Relaxed structures from a DFT study of F on O's site in amorphous In-Ga-Zn oxide (In:Ga:Zn = 1:3:6)

They can include metastable forms and reference structures, such as a clean host or a free molecule. Learned potentials proposed many of the starting structures, and made any amorphous part.

A periodic cell (FGa21In7O83Zn42, charge +1), relaxed in r2SCAN:
154
Lattice="12.3828 0 0 0 12.3828 0 0 0 12.3828" pbc="T T T"
Zn 0.237 3.793 0.15
O 0.222 1.862 0.25
O 10.666 3.892 0.274
O 3.741 2.886 0.539
O 2.972 5.481 0.635
O 0.742 7.59 0.582
O 11.726 9.924 0.673
Ga 5.074 1.677 0.816
Ga 1.158 9.389 0.798
Ga 7.739 10.089 0.776
Zn 10.471 8.421 0.934
O 9.884 6.637 1.019
O 2.421 0.003 1.13
O 6.86 2.122 1.064
Zn 11.12 11.645 1.119
Ga 5.439 8.738 1.236
O 9.944 0.709 1.257
Zn 7.44 3.928 1.324
Zn 8.014 0.541 1.404
Zn 4.641 6.064 1.355
Ga 1.146 1.207 1.676
O 7.223 8.351 1.761
O 0.323 4.928 1.942
Zn 2.39 4.172 1.99
Zn 10.767 4.402 2.149
Zn 8.212 6.502 2.054
O 6.211 5.241 2.161
Ga 0.392 6.748 2.189
O 1.945 9.747 2.343
O 7.819 11.171 2.255
O 4.808 10.19 2.417
O 12.293 0.076 2.512
Zn 3.742 11.788 2.498
O 4.752 1.156 2.574
O 8.858 4.453 2.598
O 4.681 7.596 2.584
O 1.775 2.517 2.884
O 11.413 7.793 3.029
Zn 10.594 0.95 3.235
Zn 3.307 8.766 3.363
Zn 1.088 11.184 3.387
Zn 6.484 1.579 3.512
O 1.661 7.144 3.475
Zn 6.384 10.74 3.479
O 8.445 1.566 3.603
O 10.976 2.921 3.6
O 3.577 4.532 3.566
Zn 3.664 2.328 3.741
Zn 6.427 7.759 3.735
Ga 5.437 4.798 3.767
Ga 9.13 3.236 3.986
O 8.335 7.044 3.971
O 2.623 12.094 4.092
Ga 10.115 7.443 4.299
Zn 0.421 3.002 4.355
O 5.716 3.131 4.434
Zn 0.543 8.412 4.45
Zn 2.279 5.672 4.504
O 6.442 12.332 4.633
O 10.16 12.085 4.667
O 0.232 10.235 4.773
O 6.542 9.33 4.876
O 5.983 6.079 4.995
Zn 8.318 12.318 5.073
O 10.337 5.942 5.32
O 3.202 9.122 5.257
Ga 10.958 10.639 5.345
O 9.993 8.984 5.379
O 8.47 3.806 5.538
Ga 2.198 0.611 5.587
O 0.578 1.466 5.552
O 1.088 4.461 5.586
O 3.752 1.661 5.659
In 8.06 5.83 5.813
Zn 8.13 9.311 6.04
Zn 4.937 9.515 5.97
Zn 5.27 0.347 6.082
O 2.901 6.32 6.239
Zn 5.052 3.074 6.272
O 0.282 7.74 6.314
Zn 4.811 6.311 6.51
In 11.882 5.637 6.677
O 8.409 11.185 6.763
In 2.287 8.22 6.897
O 7.833 7.608 7.094
O 5.209 11.093 7.134
O 6.297 1.806 7.157
Zn 12.257 2.092 7.184
Zn 7.966 2.924 7.157
Ga 2.372 4.668 7.17
Zn 11.054 8.566 7.213
O 11.264 10.542 7.207
O 4.309 4.463 7.363
O 4.867 8.056 7.402
O 2.191 12.332 7.356
O 7.433 4.881 7.734
O 11.379 3.714 7.812
Zn 0.628 11.166 7.762
Zn 9.962 12.051 7.924
O 9.248 1.678 7.994
O 10.579 6.819 8.006
O 1.768 3.002 8.113
Zn 6.987 11.075 8.063
O 1.133 5.672 8.17
Ga 6.47 7.988 8.324
O 2.079 9.773 8.316
O 11.949 0.482 8.415
Zn 3.739 11.229 8.361
Ga 2.528 1.417 8.546
Zn 8.834 5.994 8.661
O 4.19 0.895 8.886
Zn 5.73 4.67 8.9
Ga 5.879 1.509 8.956
Ga 10.107 2.854 9.096
O 7.15 9.461 9.187
In 0.388 4.259 9.477
O 5.995 6.699 9.593
O 6.699 12.339 9.625
Zn 11.467 7.223 9.657
O 9.394 11.335 9.661
O 6.293 3.022 9.822
O 9.365 4.398 9.795
O 11.134 9.06 9.768
Zn 2.708 9.286 10.137
O 1.789 0.796 10.171
Ga 12.369 0.982 10.153
O 11.601 2.617 10.248
In 9.02 9.291 10.179
O 4.093 10.753 10.295
O 4.31 4.914 10.399
O 8.796 7.119 10.392
Ga 8.409 0.179 10.552
O 2.778 7.447 10.56
Ga 4.435 6.732 10.662
Zn 7.846 3.415 10.81
O 11.942 5.855 10.802
O 9.085 1.847 10.859
Zn 12.005 10.092 11.026
O 1.58 4.26 11.204
Ga 5.818 11.364 11.191
F 11.628 12.063 11.257
Zn 7.108 6.67 11.357
O 1.562 10.189 11.518
In 2.868 12.045 11.548
In 9.884 5.529 11.608
Zn 1.491 6.362 11.633
Ga 3.363 4.128 11.696
O 4.822 0.346 11.963
O 7.78 4.938 12.045
O 7.578 11.85 12.022
O 5.37 7.182 12.228
O 6.067 9.832 12.229
Zn 10.493 2.007 12.317
O 9.201 9.483 12.256

A periodic cell (FGa21In7O83Zn42, charge +1), relaxed in HSE06:
154
Lattice="12.3828 0 0 0 12.3828 0 0 0 12.3828" pbc="T T T"
Zn 0.233 3.792 0.135
O 0.222 1.866 0.259
O 10.664 3.888 0.27
O 3.751 2.901 0.537
O 2.981 5.484 0.626
O 0.74 7.587 0.587
O 11.718 9.923 0.683
Ga 5.061 1.676 0.828
Ga 1.148 9.382 0.799
Ga 7.726 10.087 0.773
Zn 10.45 8.425 0.915
O 9.864 6.645 0.994
O 2.411 0.007 1.122
O 6.843 2.112 1.118
Zn 11.133 11.652 1.144
Ga 5.441 8.748 1.24
O 9.946 0.712 1.266
Zn 7.437 3.927 1.322
Zn 4.65 6.08 1.346
Zn 8.02 0.531 1.381
Ga 1.147 1.213 1.681
O 7.22 8.36 1.762
O 0.331 4.923 1.929
Zn 2.404 4.178 1.991
Zn 10.778 4.364 2.148
Zn 8.222 6.49 2.061
O 6.209 5.24 2.163
Ga 0.394 6.736 2.184
O 7.814 11.169 2.242
O 1.936 9.749 2.335
O 4.802 10.196 2.412
O 12.297 0.088 2.521
Zn 3.727 11.793 2.504
O 4.737 1.151 2.575
O 8.865 4.443 2.593
O 4.681 7.607 2.575
O 1.781 2.518 2.884
O 11.405 7.75 3.036
Zn 10.582 0.957 3.247
Zn 3.307 8.779 3.356
Zn 1.083 11.181 3.394
Zn 6.487 1.587 3.506
O 1.655 7.138 3.469
Zn 6.383 10.743 3.47
O 8.456 1.576 3.636
O 10.977 2.928 3.617
O 3.576 4.553 3.565
Zn 3.671 2.333 3.744
Zn 6.429 7.761 3.729
Ga 5.433 4.804 3.764
Ga 9.13 3.247 3.995
O 8.336 7.031 3.974
O 2.614 12.082 4.108
Ga 10.11 7.424 4.309
Zn 0.433 3.003 4.359
O 5.695 3.135 4.423
Zn 0.515 8.393 4.432
Zn 2.284 5.686 4.519
O 6.445 12.337 4.621
O 10.159 12.067 4.66
O 0.213 10.216 4.755
O 6.542 9.333 4.867
O 5.98 6.075 4.994
Zn 8.32 12.33 5.077
O 10.334 5.943 5.347
O 3.218 9.113 5.257
Ga 10.954 10.63 5.341
O 9.994 8.974 5.372
O 8.454 3.823 5.533
Ga 2.203 0.615 5.591
O 0.593 1.478 5.561
O 1.09 4.471 5.598
O 3.755 1.653 5.655
In 8.047 5.834 5.817
Zn 8.13 9.308 6.026
Zn 4.949 9.509 5.984
Zn 5.284 0.346 6.078
Zn 5.043 3.068 6.269
O 2.892 6.335 6.26
O 0.286 7.731 6.303
Zn 4.802 6.318 6.506
In 11.885 5.635 6.685
O 8.406 11.182 6.76
In 2.272 8.236 6.869
O 7.842 7.604 7.082
O 5.215 11.097 7.139
O 6.296 1.813 7.157
Zn 12.277 2.096 7.196
Zn 7.968 2.935 7.158
Ga 2.365 4.675 7.176
Zn 11.054 8.553 7.186
O 11.27 10.535 7.198
O 4.298 4.465 7.353
O 4.898 8.052 7.402
O 2.192 12.339 7.36
O 7.439 4.892 7.735
O 11.39 3.72 7.819
Zn 0.632 11.165 7.757
Zn 9.961 12.041 7.924
O 9.257 1.693 7.994
O 10.592 6.818 8.006
O 1.77 3.001 8.125
Zn 6.993 11.067 8.075
O 1.124 5.664 8.174
Ga 6.49 7.973 8.322
O 2.08 9.761 8.303
O 11.956 0.48 8.416
Zn 3.748 11.244 8.366
Ga 2.525 1.416 8.555
Zn 8.849 5.987 8.665
O 4.189 0.908 8.883
Zn 5.723 4.668 8.898
Ga 5.878 1.509 8.95
Ga 10.125 2.858 9.09
O 7.174 9.441 9.178
In 0.389 4.266 9.482
O 5.999 6.696 9.592
O 6.69 12.342 9.628
Zn 11.45 7.221 9.664
O 9.373 11.331 9.655
O 6.299 3.02 9.808
O 9.378 4.391 9.797
O 11.122 9.057 9.801
Ga 12.376 0.982 10.146
Zn 2.699 9.291 10.131
O 1.79 0.786 10.175
O 11.614 2.615 10.239
In 9.021 9.287 10.181
O 4.081 10.767 10.303
O 4.315 4.919 10.407
O 8.809 7.112 10.391
Ga 8.402 0.177 10.546
O 2.796 7.454 10.564
Ga 4.444 6.733 10.666
Zn 7.859 3.408 10.788
O 11.936 5.849 10.803
O 9.086 1.834 10.863
Zn 11.996 10.1 11.045
O 1.583 4.264 11.198
Ga 5.807 11.379 11.203
F 11.624 12.073 11.245
Zn 7.115 6.652 11.347
O 1.556 10.184 11.525
In 9.884 5.517 11.61
Zn 1.506 6.369 11.635
In 2.861 12.042 11.554
Ga 3.361 4.135 11.694
O 4.807 0.355 11.968
O 7.787 4.921 12.037
O 7.566 11.857 12.013
O 5.382 7.189 12.222
O 9.182 9.492 12.246
O 6.056 9.846 12.233
Zn 10.497 2.001 12.316

A periodic cell (FGa21In7O83Zn42, charge -1), relaxed in r2SCAN:
154
Lattice="12.3828 0 0 0 12.3828 0 0 0 12.3828" pbc="T T T"
Zn 0.298 3.885 0.175
O 10.696 3.88 0.241
Zn 10.643 8.519 0.347
O 0.26 2.009 0.429
O 3.804 2.95 0.628
O 2.949 5.492 0.596
O 0.739 7.613 0.584
Ga 5.087 1.664 0.832
Ga 1.102 9.448 0.79
Ga 7.704 10.17 0.795
O 10 6.787 0.854
O 11.735 9.948 1.014
O 2.436 0.075 1.084
O 6.855 2.17 1.137
Zn 11.083 11.658 1.139
Ga 5.45 8.729 1.215
O 9.973 0.784 1.309
Zn 8.056 0.614 1.403
Zn 7.465 4.006 1.359
Zn 4.605 6.041 1.389
Ga 1.172 1.226 1.747
O 7.245 8.396 1.741
Zn 2.503 4.13 2.016
O 0.36 4.919 1.976
Zn 8.442 6.781 1.958
Zn 10.834 4.279 2.134
O 6.137 5.163 2.172
Ga 0.391 6.748 2.174
O 2.074 9.84 2.263
O 7.808 11.244 2.272
O 4.867 10.159 2.406
Zn 3.658 11.62 2.373
O 4.802 0.962 2.523
O 12.317 0.104 2.56
O 8.941 4.479 2.58
O 4.71 7.593 2.57
O 1.879 2.509 2.957
O 11.463 7.589 3.204
Zn 10.637 0.956 3.268
Zn 3.268 8.69 3.337
O 1.7 7.229 3.427
Zn 1.075 11.146 3.354
Zn 6.476 1.566 3.496
O 3.541 4.814 3.506
Zn 6.377 10.76 3.487
O 8.439 1.577 3.637
O 10.988 2.928 3.672
Zn 6.418 7.706 3.707
Zn 3.612 1.884 3.769
Ga 5.362 4.741 3.766
O 8.332 7.014 3.917
Ga 9.123 3.259 3.976
O 2.604 12.171 4.042
Zn 0.484 3.033 4.343
O 5.468 3.021 4.372
Ga 10.088 7.378 4.352
Zn 2.224 5.754 4.519
Zn 0.485 8.374 4.457
O 10.19 12.095 4.721
O 6.445 12.333 4.662
O 6.562 9.298 4.843
O 0.256 10.218 4.775
O 5.975 6.017 4.992
Zn 8.33 12.337 5.048
O 3.23 9.104 5.232
O 9.988 8.977 5.347
Ga 10.993 10.635 5.379
O 0.578 1.471 5.497
O 8.294 3.789 5.467
O 10.228 5.946 5.494
Ga 2.111 0.49 5.647
O 1.055 4.503 5.585
O 3.699 1.514 5.765
In 8.008 5.82 5.818
Zn 8.132 9.314 6.017
Zn 4.966 9.469 5.951
Zn 5.28 0.3 6.127
Zn 4.937 3.006 6.258
O 2.893 6.306 6.273
O 0.292 7.679 6.31
Zn 4.809 6.262 6.508
In 11.867 5.612 6.749
O 8.383 11.185 6.743
In 2.304 8.214 6.874
Zn 12.19 2.147 7.07
O 7.871 7.604 7.075
Zn 11.022 8.497 7.122
O 5.21 11.034 7.144
O 6.249 1.818 7.151
Zn 7.913 2.957 7.16
Ga 2.349 4.662 7.184
O 11.241 10.422 7.238
O 4.296 4.433 7.369
O 4.933 8.008 7.361
O 2.07 12.257 7.416
O 11.332 3.718 7.816
O 7.435 4.899 7.756
Zn 9.888 12.079 7.84
O 9.113 1.705 8.014
O 1.757 2.981 8.034
O 11.702 0.585 8.142
O 10.625 6.879 8.109
Zn 6.982 11.046 8.075
Zn 0.53 11.082 8.104
O 1.109 5.609 8.224
Ga 6.508 7.954 8.315
O 2.233 9.668 8.33
Zn 3.704 11.169 8.339
Ga 2.498 1.398 8.518
Zn 8.863 5.975 8.684
O 4.167 0.867 8.838
Zn 5.731 4.651 8.908
Ga 5.857 1.494 8.951
Ga 10.092 2.763 9.136
O 7.183 9.43 9.169
In 0.382 4.115 9.497
O 5.994 6.688 9.593
O 9.385 11.328 9.607
O 6.693 12.327 9.609
Zn 11.55 7.244 9.725
O 6.299 3 9.821
O 9.389 4.364 9.794
Ga 12.278 0.645 9.914
O 1.723 0.944 10.162
O 11.627 2.405 10.19
Zn 2.754 9.281 10.204
In 9.044 9.295 10.191
O 4.098 10.786 10.298
O 4.355 4.889 10.426
O 8.773 7.112 10.373
Zn 12.305 10.398 10.38
Ga 8.413 0.164 10.545
O 2.798 7.425 10.57
O 11.158 8.874 10.573
Ga 4.447 6.71 10.683
Zn 7.852 3.391 10.83
O 11.986 5.772 10.8
O 9.084 1.834 10.858
O 1.624 4.204 11.169
Ga 5.778 11.412 11.193
Zn 7.117 6.659 11.356
In 2.808 12.113 11.479
F 11.408 12.265 11.451
In 9.912 5.5 11.585
Zn 1.494 6.362 11.635
O 1.621 10.217 11.558
Ga 3.377 4.112 11.71
O 4.785 0.446 11.877
O 7.802 4.936 12.037
O 7.529 11.937 12.031
Zn 10.658 1.955 12.247
O 5.389 7.176 12.241
O 9.114 9.614 12.22
O 6.041 9.883 12.234

A periodic cell (FGa21In7O83Zn42, charge -1), relaxed in HSE06:
154
Lattice="12.3828 0 0 0 12.3828 0 0 0 12.3828" pbc="T T T"
Zn 0.288 3.886 0.164
O 10.69 3.881 0.244
Zn 10.643 8.536 0.307
O 0.257 2.015 0.439
O 3.797 2.95 0.623
O 2.957 5.491 0.595
O 0.748 7.61 0.592
Ga 5.078 1.668 0.842
O 9.995 6.804 0.821
Ga 1.101 9.443 0.793
Ga 7.691 10.19 0.781
O 11.738 9.951 0.996
O 2.424 0.071 1.079
Zn 11.108 11.672 1.141
O 6.84 2.167 1.167
Ga 5.451 8.744 1.215
O 9.974 0.785 1.319
Zn 8.06 0.618 1.394
Zn 7.468 4.015 1.368
Zn 4.616 6.057 1.374
Ga 1.175 1.231 1.747
O 7.238 8.426 1.746
Zn 8.472 6.872 1.943
Zn 2.518 4.13 2.022
O 0.361 4.916 1.966
Zn 10.837 4.254 2.14
O 6.109 5.138 2.167
Ga 0.393 6.737 2.172
O 2.064 9.838 2.265
O 7.798 11.25 2.257
O 4.857 10.165 2.396
Zn 3.648 11.628 2.379
O 4.788 0.963 2.524
O 12.323 0.11 2.561
O 8.948 4.448 2.587
O 4.713 7.604 2.559
O 1.879 2.506 2.958
O 11.451 7.55 3.202
Zn 10.634 0.954 3.275
Zn 3.264 8.691 3.331
O 1.692 7.222 3.427
Zn 1.074 11.148 3.361
Zn 6.471 1.569 3.5
O 3.533 4.814 3.523
Zn 6.375 10.757 3.475
O 8.438 1.575 3.663
O 10.991 2.922 3.686
Zn 6.416 7.701 3.709
Zn 3.609 1.878 3.774
Ga 5.351 4.738 3.764
O 8.34 7.008 3.905
Ga 9.127 3.251 3.986
O 2.596 12.166 4.06
Zn 0.491 3.031 4.35
O 5.463 3.026 4.377
Ga 10.088 7.361 4.364
Zn 0.462 8.359 4.443
Zn 2.223 5.761 4.536
O 10.187 12.078 4.712
O 6.441 12.329 4.653
O 6.559 9.297 4.834
O 0.235 10.2 4.752
O 5.978 6.008 4.985
Zn 8.328 12.342 5.052
O 3.242 9.091 5.23
O 9.991 8.967 5.34
Ga 10.988 10.627 5.372
O 0.592 1.484 5.515
O 8.312 3.798 5.475
O 10.227 5.949 5.517
O 1.052 4.508 5.6
Ga 2.115 0.499 5.658
O 3.704 1.507 5.764
In 8.005 5.814 5.814
Zn 8.133 9.309 6.002
Zn 4.974 9.463 5.963
Zn 5.291 0.297 6.126
Zn 4.932 2.998 6.262
O 2.886 6.315 6.291
O 0.299 7.673 6.302
Zn 4.802 6.262 6.496
O 8.38 11.18 6.74
In 11.868 5.612 6.759
In 2.295 8.224 6.852
Zn 12.203 2.152 7.09
O 7.877 7.594 7.055
Zn 11.031 8.493 7.104
O 5.213 11.035 7.149
O 6.252 1.819 7.153
Zn 7.916 2.963 7.164
Ga 2.342 4.667 7.192
O 11.245 10.425 7.224
O 4.285 4.435 7.361
O 4.961 7.997 7.353
O 2.071 12.268 7.424
O 11.341 3.73 7.826
O 7.439 4.908 7.751
Zn 9.892 12.071 7.847
O 9.121 1.718 8.019
O 1.762 2.983 8.05
O 10.638 6.883 8.106
Zn 6.987 11.038 8.084
Zn 0.523 11.098 8.106
O 11.699 0.596 8.155
O 1.102 5.604 8.228
Ga 6.526 7.932 8.305
O 2.254 9.65 8.315
Zn 3.704 11.174 8.339
Ga 2.496 1.399 8.534
Zn 8.879 5.965 8.681
O 4.167 0.882 8.834
Ga 5.857 1.493 8.947
Zn 5.722 4.647 8.904
Ga 10.107 2.764 9.136
O 7.201 9.406 9.151
In 0.383 4.125 9.502
O 5.994 6.681 9.588
O 9.358 11.318 9.603
O 6.686 12.33 9.613
Zn 11.528 7.234 9.738
O 6.305 2.998 9.807
O 9.398 4.358 9.797
Ga 12.285 0.652 9.92
O 1.729 0.939 10.175
O 11.639 2.414 10.186
Zn 2.754 9.283 10.194
In 9.034 9.29 10.19
O 4.09 10.803 10.303
O 4.362 4.89 10.442
O 8.782 7.106 10.364
Zn 12.306 10.393 10.394
Ga 8.408 0.163 10.54
O 2.817 7.429 10.575
O 11.14 8.874 10.566
Ga 4.457 6.707 10.687
Zn 7.86 3.386 10.813
O 11.978 5.765 10.806
O 9.085 1.824 10.858
O 1.624 4.214 11.167
Ga 5.766 11.43 11.199
Zn 7.123 6.639 11.336
F 11.398 12.283 11.447
In 2.802 12.105 11.486
In 9.908 5.488 11.589
Zn 1.511 6.369 11.641
O 1.633 10.205 11.568
Ga 3.372 4.115 11.713
O 4.772 0.45 11.889
O 7.808 4.924 12.032
O 7.521 11.945 12.024
O 5.402 7.188 12.233
O 9.085 9.604 12.208
O 6.03 9.899 12.232
Zn 10.652 1.956 12.255
